Relaxed structures: ZrB2 on AlGaSb2(110)

The contact is strained to fit the semiconductor's face, in one or more orientations, and the learned potential PET-MAD chose the terminations. DFT then relaxed each cell, with the semiconductor's middle held.

A periodic cell with two interfaces (Al24B80Ga28Sb56Zr50), relaxed in r2SCAN:
238
Lattice="0 6.1521 0 -17.4329 0 0 -0.002 3.0724 42.063" pbc="T T T"
Sb -15.254 1.532 1.09
Sb -10.896 1.532 1.09
Sb -6.537 1.532 1.09
Sb -2.179 1.532 1.09
Ga -13.075 6.152 1.09
Ga -8.717 6.152 1.09
Ga -4.358 6.152 1.09
Ga 0 6.152 1.09
Al -15.254 3.076 3.269
Al -10.896 3.076 3.269
Al -6.537 3.076 3.269
Al -2.179 3.076 3.269
Sb -13.075 4.62 3.269
Sb -8.717 4.62 3.269
Sb -4.358 4.62 3.269
Sb 0 4.62 3.269
Sb -15.254 1.532 5.448
Sb -10.896 1.532 5.448
Sb -6.537 1.532 5.448
Sb -2.179 1.532 5.448
Ga -13.075 6.152 5.448
Ga -8.717 6.152 5.448
Ga -4.358 6.152 5.448
Ga 0 6.152 5.448
Al -15.252 3.094 7.608
Al -10.896 3.082 7.626
Al -6.54 3.095 7.608
Al -2.179 3.056 7.633
Sb -13.067 4.632 7.631
Sb -8.725 4.633 7.631
Sb -4.35 4.6 7.603
Sb -0.008 4.601 7.603
Sb -15.292 1.51 9.746
Sb -6.498 1.51 9.746
Sb -2.179 1.467 9.784
Sb -10.896 1.592 9.839
Ga -4.348 6.124 9.765
Ga -0.01 6.124 9.766
Ga -13.084 6.226 9.768
Ga -8.707 6.227 9.767
Al -15.237 3.057 11.88
Al -6.547 3.057 11.881
Al -10.892 3.313 11.908
Sb -4.317 4.587 11.921
Sb -0.035 4.586 11.921
Sb -8.583 4.744 11.95
Al -2.177 2.955 11.969
Sb -13.201 4.745 11.953
Sb -14.576 2.045 14.347
Sb -3.724 2.006 14.288
Sb -0.597 2.003 14.286
Sb -7.19 2.045 14.351
Sb -10.884 2.087 14.365
Ga -14.428 5.148 14.509
Ga -7.341 5.148 14.504
Ga -3.874 5.172 14.518
Ga -0.453 5.172 14.519
Sb -10.879 5.159 14.558
Zr -16.134 3.578 16.491
Zr -12.674 3.566 16.506
Zr -9.085 3.565 16.506
Zr -5.627 3.578 16.491
Zr -2.163 3.581 16.491
Zr -2.163 6.641 16.502
Zr -16.118 6.659 16.507
Zr -12.667 6.712 16.513
Zr -9.092 6.713 16.512
Zr -5.642 6.659 16.508
B -3.914 2.042 17.529
B -0.413 2.041 17.528
B -10.879 2.058 17.55
B -14.392 5.13 17.519
B -10.88 5.138 17.499
B -7.366 5.13 17.518
B -3.903 5.119 17.538
B -0.423 5.118 17.538
B -14.374 2.052 17.561
B -7.384 2.052 17.562
B -10.879 3.597 18.349
B -14.378 3.592 18.375
B -7.381 3.592 18.375
B -3.902 3.58 18.365
B -0.424 3.58 18.364
B -14.375 6.665 18.379
B -10.879 6.672 18.353
B -7.383 6.665 18.379
B -3.905 6.659 18.366
B -0.421 6.659 18.366
Zr -16.115 2.048 19.316
Zr -5.644 2.049 19.316
Zr -2.163 2.045 19.309
Zr -12.625 2.055 19.316
Zr -9.133 2.055 19.316
Zr -16.122 5.125 19.317
Zr -12.628 5.131 19.301
Zr -9.131 5.131 19.301
Zr -5.637 5.125 19.317
Zr -2.163 5.121 19.313
B -14.369 3.594 20.282
B -10.879 3.601 20.277
B -7.39 3.595 20.282
B -3.903 3.584 20.282
B -0.423 3.584 20.281
B -14.37 6.662 20.283
B -10.879 6.663 20.279
B -7.388 6.662 20.283
B -3.903 6.663 20.282
B -0.423 6.663 20.282
B -3.904 2.048 21.171
B -0.422 2.048 21.171
B -14.366 2.052 21.167
B -10.879 2.056 21.163
B -7.393 2.053 21.167
B -14.368 5.129 21.173
B -10.879 5.132 21.168
B -7.391 5.129 21.174
B -3.903 5.124 21.169
B -0.422 5.124 21.168
Zr -16.111 3.589 22.107
Zr -12.621 3.592 22.106
Zr -9.137 3.592 22.106
Zr -5.647 3.589 22.107
Zr -2.163 3.586 22.108
Zr -16.111 6.665 22.108
Zr -12.621 6.668 22.107
Zr -9.137 6.668 22.107
Zr -5.647 6.665 22.109
Zr -2.163 6.662 22.108
B -3.903 2.048 23.047
B -0.422 2.048 23.047
B -14.368 2.053 23.04
B -10.879 2.056 23.044
B -7.391 2.053 23.04
B -14.366 5.129 23.047
B -10.879 5.133 23.049
B -7.393 5.129 23.047
B -3.904 5.124 23.044
B -0.421 5.124 23.044
B -14.37 3.587 23.931
B -10.879 3.588 23.933
B -7.389 3.587 23.931
B -3.903 3.588 23.933
B -0.423 3.588 23.933
B -14.369 6.672 23.932
B -10.879 6.678 23.934
B -7.39 6.672 23.932
B -3.903 6.661 23.934
B -0.423 6.661 23.934
Zr -2.163 2.046 24.905
Zr -16.121 2.05 24.9
Zr -12.627 2.057 24.914
Zr -9.132 2.057 24.914
Zr -5.637 2.05 24.9
Zr -16.114 5.126 24.902
Zr -12.625 5.133 24.899
Zr -9.133 5.133 24.899
Zr -5.645 5.126 24.902
Zr -2.163 5.122 24.909
B -14.374 3.59 25.839
B -7.385 3.59 25.839
B -14.376 6.67 25.843
B -7.382 6.67 25.843
B -10.879 3.598 25.861
B -3.905 3.584 25.853
B -0.42 3.584 25.853
B -10.879 6.675 25.866
B -3.902 6.658 25.855
B -0.423 6.658 25.855
B -3.903 2.044 26.681
B -0.423 2.044 26.681
B -14.39 2.055 26.699
B -10.88 2.064 26.712
B -7.368 2.056 26.699
B -14.372 5.13 26.657
B -10.879 5.137 26.665
B -7.386 5.13 26.657
B -3.914 5.119 26.691
B -0.412 5.119 26.691
Zr -16.115 3.584 27.712
Zr -12.663 3.638 27.704
Zr -9.096 3.638 27.704
Zr -5.644 3.585 27.711
Zr -2.163 3.567 27.718
Zr -12.67 6.645 27.713
Zr -9.089 6.645 27.713
Zr -16.13 6.656 27.729
Zr -5.628 6.657 27.729
Zr -2.163 6.659 27.729
Ga -14.408 8.228 29.721
Sb -10.878 8.245 29.681
Ga -7.354 8.228 29.722
Ga -3.877 8.251 29.704
Ga -0.446 8.25 29.703
Sb -14.577 5.126 29.875
Sb -7.189 5.125 29.87
Sb -3.722 5.085 29.935
Sb -0.599 5.083 29.936
Sb -10.883 5.168 29.862
Al -2.175 6.04 32.258
Al -15.231 6.139 32.345
Al -6.548 6.137 32.343
Al -10.89 6.369 32.332
Sb -4.316 7.668 32.302
Sb -0.031 7.667 32.304
Sb -13.19 7.818 32.283
Sb -8.589 7.817 32.285
Sb -10.894 4.654 34.405
Ga -13.083 3.134 34.478
Ga -8.706 3.134 34.477
Ga -4.341 3.061 34.453
Ga -0.015 3.062 34.453
Sb -15.286 4.58 34.471
Sb -6.502 4.58 34.471
Sb -2.178 4.565 34.451
Al -15.256 6.149 36.615
Al -10.898 6.149 36.615
Al -6.539 6.149 36.615
Al -2.181 6.149 36.615
Sb -13.077 7.693 36.615
Sb -8.718 7.693 36.615
Sb -4.36 7.693 36.615
Sb -0.002 7.693 36.615
Ga -13.077 3.072 38.794
Ga -8.718 3.072 38.794
Ga -4.36 3.072 38.794
Ga -0.002 3.072 38.794
Sb -15.256 4.604 38.794
Sb -10.898 4.604 38.794
Sb -6.539 4.604 38.794
Sb -2.181 4.604 38.794
Al -15.256 6.149 40.973
Al -10.898 6.149 40.973
Al -6.539 6.149 40.973
Al -2.181 6.149 40.973
Sb -13.077 7.693 40.973
Sb -8.718 7.693 40.973
Sb -4.36 7.693 40.973
Sb -0.002 7.693 40.973
